Relaxed structures from a DFT study of a Si dangling bond (backed by three C) near the interface of SiO2 on 4H-SiC(11-20)

They can include metastable forms and reference structures, such as a clean host or a free molecule. Learned potentials proposed many of the starting structures, and made any amorphous part.

A reaction's end (C80H5O57Si106, charge +1), relaxed in HSE06:
248
Lattice="10.6618 0 0 0 10.0772 0 0.455 0.5969 26.1351" pbc="T T T"
C 8.116 2.105 0.535
Si 2.801 0.141 0.631
C 2.828 2.071 0.58
C 6.415 9.53 0.633
Si 8.128 0.187 0.747
Si 4.557 5.188 0.742
C 4.546 7.069 0.665
C 10.049 7.219 0.748
Si 6.332 7.623 0.667
Si 1.021 2.634 0.768
C 0.937 4.529 0.787
C 6.337 4.595 0.829
Si 9.926 5.353 0.799
C 1.079 9.51 0.757
Si 6.466 2.783 0.946
Si 1.174 7.666 0.903
Si 5.453 0.124 2.186
Si 0.137 0.162 2.238
C 5.458 2.026 2.237
Si 3.682 2.669 2.187
Si 9.05 2.731 2.179
C 7.268 7.115 2.221
Si 9.054 7.766 2.247
C 3.677 9.614 2.203
C 9.024 9.653 2.248
C 0.131 2.049 2.264
C 3.684 4.547 2.251
C 9.032 4.62 2.28
Si 1.908 5.16 2.303
Si 7.263 5.238 2.339
Si 3.718 7.707 2.262
C 1.984 7.029 2.381
C 2.801 2.054 3.738
C 8.135 2.085 3.726
C 6.361 9.614 3.736
Si 2.804 0.161 3.761
Si 8.133 0.188 3.778
Si 1.019 2.677 3.806
Si 6.358 2.684 3.81
C 1.02 4.557 3.826
C 6.351 4.571 3.819
Si 4.577 5.199 3.797
Si 9.918 5.213 3.825
C 4.614 7.096 3.78
C 9.918 7.112 3.79
Si 1.04 7.716 3.837
Si 6.379 7.729 3.78
C 1.033 9.606 3.771
Si 0.137 0.164 5.32
Si 5.465 0.16 5.3
C 0.132 2.055 5.326
C 5.462 2.054 5.313
Si 3.684 2.681 5.301
Si 9.023 2.692 5.309
C 3.69 4.57 5.322
C 9.021 4.578 5.336
C 7.257 7.101 5.312
Si 3.701 7.72 5.32
Si 9.028 7.731 5.328
C 3.692 9.609 5.296
C 9.017 9.622 5.306
Si 1.916 5.201 5.351
Si 7.247 5.207 5.352
C 1.925 7.095 5.353
Si 2.8 0.164 6.845
C 2.797 2.058 6.832
C 8.127 2.064 6.838
C 4.589 7.097 6.844
C 6.354 9.613 6.834
Si 8.13 0.17 6.851
Si 1.02 2.683 6.871
Si 6.352 2.685 6.863
C 1.025 4.571 6.874
C 6.355 4.573 6.868
Si 4.581 5.204 6.864
Si 9.915 5.208 6.873
C 9.918 7.103 6.856
Si 1.032 7.724 6.879
Si 6.361 7.724 6.853
C 1.023 9.613 6.852
C 5.46 2.06 8.39
C 10.789 2.063 8.404
Si 3.682 2.683 8.379
Si 9.015 2.688 8.391
C 3.692 4.571 8.391
C 9.023 4.576 8.393
Si 1.918 5.205 8.412
Si 7.249 5.206 8.404
C 1.923 7.1 8.4
C 7.254 7.101 8.38
Si 3.697 7.722 8.382
Si 9.027 7.727 8.394
C 3.687 9.61 8.376
C 9.016 9.616 8.38
Si 5.461 10.243 8.383
Si 10.792 10.246 8.396
C 2.788 2.055 9.9
C 8.12 2.063 9.921
Si 6.345 2.685 9.94
C 1.031 4.574 9.943
C 6.361 4.574 9.933
Si 4.587 5.202 9.931
Si 9.919 5.207 9.927
C 4.594 7.095 9.899
C 9.925 7.102 9.919
Si 1.034 7.728 9.936
Si 6.368 7.726 9.918
C 1.015 9.619 9.93
C 6.348 9.615 9.915
Si 2.792 10.24 9.92
Si 8.124 10.245 9.921
Si 1.014 2.687 9.954
Si 3.668 2.678 11.434
C 7.283 7.103 11.439
Si 3.706 7.711 11.43
C 9.008 9.62 11.449
C 5.444 2.065 11.475
C 10.773 2.079 11.508
Si 9.003 2.69 11.462
C 3.697 4.561 11.458
C 9.035 4.577 11.453
Si 1.932 5.209 11.479
Si 7.259 5.206 11.466
C 1.932 7.102 11.458
Si 9.052 7.734 11.459
C 3.679 9.601 11.451
Si 5.442 10.25 11.454
Si 10.783 10.257 11.474
C 2.733 2.033 12.907
C 4.652 7.035 12.895
C 8.083 2.046 12.988
Si 6.33 2.686 13.034
C 1.082 4.621 13.046
C 6.379 4.569 13.015
Si 4.599 5.158 13.004
Si 9.952 5.231 12.967
C 9.956 7.113 12.997
Si 1.075 7.744 13.011
Si 6.385 7.739 12.951
C 0.999 9.62 13.004
C 6.305 9.629 12.982
Si 2.765 10.232 12.987
Si 8.083 10.226 12.982
Si 1.016 2.723 13.061
Si 3.568 2.595 14.429
Si 8.977 2.732 14.434
Si 3.86 7.684 14.393
C 9.036 4.612 14.471
Si 7.286 5.302 14.493
C 2.078 7.209 14.529
C 7.262 7.162 14.496
Si 9.022 7.702 14.521
C 3.714 9.525 14.482
C 8.987 9.558 14.46
Si 10.695 10.219 14.504
C 5.356 2.043 14.559
C 10.721 2.04 14.587
C 3.724 4.498 14.582
Si 1.993 5.329 14.594
Si 5.444 10.223 14.572
H 8.493 9.935 15.363
H 2.874 2.083 15.627
O 4.759 7.269 15.727
O 0.961 5.063 15.819
O 9.7 6.924 15.843
O 3.058 9.482 15.788
O 6.2 9.469 15.823
O 5.475 2.693 15.853
O 6.429 5.011 15.852
Si 10.017 5.317 15.905
O 0.56 9.468 15.853
O 8.455 2.343 15.956
O 0.334 2.439 15.973
Si 4.989 4.28 15.979
Si 6.293 7.825 15.965
Si 1.784 8.415 15.954
Si 9.686 2.814 16.927
O 9.604 4.43 17.208
O 4.359 4.594 17.42
O 6.928 7.501 17.428
O 1.662 7.633 17.352
O 9.686 2.08 18.331
Si 7.149 8.129 18.913
Si 4.542 4.282 18.981
Si 1.709 7.805 18.95
O 8.586 8.884 18.983
O 5.837 9.05 19.158
O 4.024 2.807 19.301
O 3.282 8.042 19.25
O 6.099 4.354 19.381
O 0.605 8.922 19.36
O 3.7 10.435 19.643
O 1.373 6.484 19.835
Si 9.31 2.13 19.892
O 3.708 5.312 19.875
Si 4.391 9.025 19.867
Si 9.814 9.226 20
O 7.761 2.479 20.133
O 7.193 7.091 20.147
Si 3.304 1.754 20.252
O 1.719 2.019 20.256
O 9.669 0.68 20.457
Si 6.875 3.714 20.643
O 10.161 3.216 20.728
Si 2.445 5.718 20.782
Si 0.983 3.002 21.299
O 7.735 4.877 21.342
O 1.725 4.425 21.416
O 9.702 8.443 21.404
O 4.589 8.66 21.431
Si 7.171 6.362 21.583
O 3.723 1.797 21.816
O 5.832 3.245 21.768
O 3.016 6.614 22.012
O 5.657 6.37 22.169
Si 4.401 7.37 22.38
Si 5.005 2.222 22.666
O 8.104 7.006 22.742
O 1.004 2.322 22.785
Si 8.98 8.355 22.829
O 5.908 0.952 23.037
O 7.971 9.563 23.198
Si 7.209 0.681 23.944
O 4.396 7.875 23.918
O 8.106 2.035 23.953
O 10.124 8.281 23.981
O 4.547 2.918 24.055
O 10.051 3.803 24.061
Si 0.861 3.145 24.155
O 2.219 4.042 24.344
O 7.573 4.532 24.485
Si 8.677 3.313 24.756
Si 3.611 3.672 25.12
Si 3.952 8.335 25.381
Si 10.305 8.976 25.416
H 6.085 3.203 25.495
Si 7.776 5.795 25.518
O 7.437 7.402 25.481
O 3.886 9.974 25.5
O 6.495 10.625 25.45
O 0.763 2.465 25.628
O 4.353 5.06 25.552
O 0.962 9.956 25.553
O 9.145 10.108 25.551
H 6.099 2.45 25.731
O 9.374 5.633 25.703
O 2.466 7.738 25.717
H 1.912 5.531 26.052
